Relaxed structures: F-43m BN(110) on Fm-3m ZrO2(111)

5 cells of BN(110) on 4 of ZrO2(111), with [001] along [10-1]; the film is strained by −0.5% and −2.5% in the plane and +0.2% along its normal. The learned potential PET-MAD placed the film on the substrate, for up to three pairs of terminations. DFT then relaxed up to 6 Å on each side of the interface, with the rest of the substrate held and the rest of the film rigid, and the same atoms of each slab alone.

The strained slab of F-43m BN(110) alone (55 B and 55 N atoms), relaxed in r2SCAN+rVV10:
110
Lattice="3.5926 0 0 0 12.4452 0 0 0 25.92" pbc="T T F"
N 0.957 0.832 6.564
N 0.958 3.322 6.564
N 0.957 5.81 6.562
N 0.958 8.299 6.563
N 0.958 10.789 6.563
B 1.632 2.077 6.781
B 1.633 4.566 6.781
B 1.633 7.055 6.78
B 1.633 9.544 6.78
B 1.633 12.034 6.781
B 0.007 0.832 7.796
N 2.722 2.076 7.822
B 0.006 3.321 7.795
N 2.723 4.565 7.822
B 0.007 5.81 7.794
N 2.723 7.055 7.821
B 0.008 8.3 7.795
N 2.722 9.544 7.821
B 0.007 10.789 7.794
N 2.722 12.033 7.822
N 0.909 0.832 9.129
B 1.807 2.077 9.14
N 0.909 3.322 9.127
B 1.807 4.566 9.14
N 0.909 5.81 9.127
B 1.807 7.054 9.14
N 0.909 8.298 9.128
B 1.806 9.543 9.14
N 0.909 10.789 9.128
B 1.806 12.034 9.141
B 0.019 0.832 10.402
N 2.71 2.076 10.403
B 0.019 3.321 10.402
N 2.71 4.566 10.403
B 0.019 5.81 10.402
N 2.71 7.055 10.403
B 0.019 8.299 10.402
N 2.71 9.544 10.403
B 0.019 10.788 10.402
N 2.71 12.033 10.403
N 0.914 0.832 11.682
B 1.815 2.076 11.681
N 0.914 3.321 11.682
B 1.815 4.565 11.681
N 0.914 5.81 11.682
B 1.815 7.055 11.681
N 0.914 8.299 11.682
B 1.815 9.543 11.681
N 0.914 10.788 11.682
B 1.815 12.033 11.681
B 0.019 0.832 12.96
N 2.71 2.076 12.961
B 0.019 3.321 12.96
N 2.71 4.566 12.961
B 0.019 5.81 12.96
N 2.71 7.055 12.961
B 0.019 8.299 12.96
N 2.71 9.544 12.961
B 0.019 10.788 12.96
N 2.71 12.033 12.961
N 0.914 0.832 14.24
B 1.815 2.076 14.239
N 0.914 3.321 14.24
B 1.815 4.565 14.239
N 0.914 5.81 14.24
B 1.815 7.055 14.239
N 0.914 8.299 14.24
B 1.815 9.543 14.239
N 0.914 10.788 14.24
B 1.815 12.033 14.239
B 0.019 0.832 15.518
N 2.71 2.076 15.519
B 0.019 3.321 15.518
N 2.71 4.566 15.519
B 0.019 5.81 15.518
N 2.71 7.055 15.519
B 0.019 8.299 15.518
N 2.71 9.544 15.519
B 0.019 10.788 15.518
N 2.71 12.033 15.519
N 0.912 0.833 16.79
B 1.812 2.077 16.772
N 0.912 3.321 16.79
B 1.812 4.566 16.772
N 0.912 5.811 16.79
B 1.812 7.055 16.772
N 0.912 8.3 16.79
B 1.812 9.544 16.772
N 0.912 10.789 16.79
B 1.812 12.033 16.772
B 0.014 0.833 18.112
N 2.727 2.077 18.094
B 0.014 3.322 18.112
N 2.727 4.566 18.094
B 0.014 5.811 18.112
N 2.727 7.056 18.094
B 0.014 8.3 18.112
N 2.727 9.545 18.094
B 0.014 10.789 18.112
N 2.727 12.034 18.094
B 1.626 2.078 19.125
B 1.626 4.567 19.125
B 1.626 7.056 19.125
B 1.626 9.545 19.125
B 1.626 12.034 19.125
N 0.957 0.833 19.355
N 0.957 3.322 19.355
N 0.957 5.811 19.355
N 0.957 8.3 19.355
N 0.957 10.789 19.355
